Relaxed structures from a DFT study of the gas-phase reaction HfCpCl3 + Si(OCH3)(OSiH3)3 → Hf(CH3O)Cl3 + Si(OSiH3)3(cyclo[CHCHCHCHCH]); second reactant: a molecular model of a methoxy group, surface modeled: silica

They can include metastable forms and fragments. Learned potentials proposed many of the starting structures.

The reactants' complex (6 C, 3 Cl, 17 H, 1 Hf, 4 O and 4 Si atoms, singlet), relaxed in ωB97X-D3(BJ):
35
pbc="F F F"
Hf 2.165 0.28 -0.444
C 2.891 -0.398 -2.701
H 3.927 -0.722 -2.799
C 1.786 -1.226 -2.398
H 1.819 -2.301 -2.23
C 0.635 -0.401 -2.296
H -0.378 -0.741 -2.091
C 1.03 0.936 -2.559
H 0.383 1.811 -2.534
C 2.424 0.942 -2.795
H 3.04 1.823 -2.972
Cl 2.395 -1.881 0.648
Cl 1.669 2.597 0.125
Cl 4.472 0.704 -0.089
C 0.709 0.355 2.281
H 1.803 0.452 2.308
H 0.259 1.279 2.663
H 0.423 -0.514 2.889
O 0.298 0.141 0.911
Si -1.32 0.061 0.514
O -1.61 -1.387 -0.127
Si -1.204 -2.944 0.268
H -0.647 -2.968 1.643
H -0.223 -3.449 -0.717
H -2.443 -3.755 0.214
O -1.642 1.205 -0.562
Si -1.866 2.847 -0.506
H -3.311 3.108 -0.724
H -1.081 3.467 -1.594
H -1.462 3.37 0.819
O -2.14 0.287 1.886
Si -3.013 -0.56 2.998
H -2.174 -0.766 4.204
H -3.397 -1.875 2.425
H -4.22 0.224 3.342
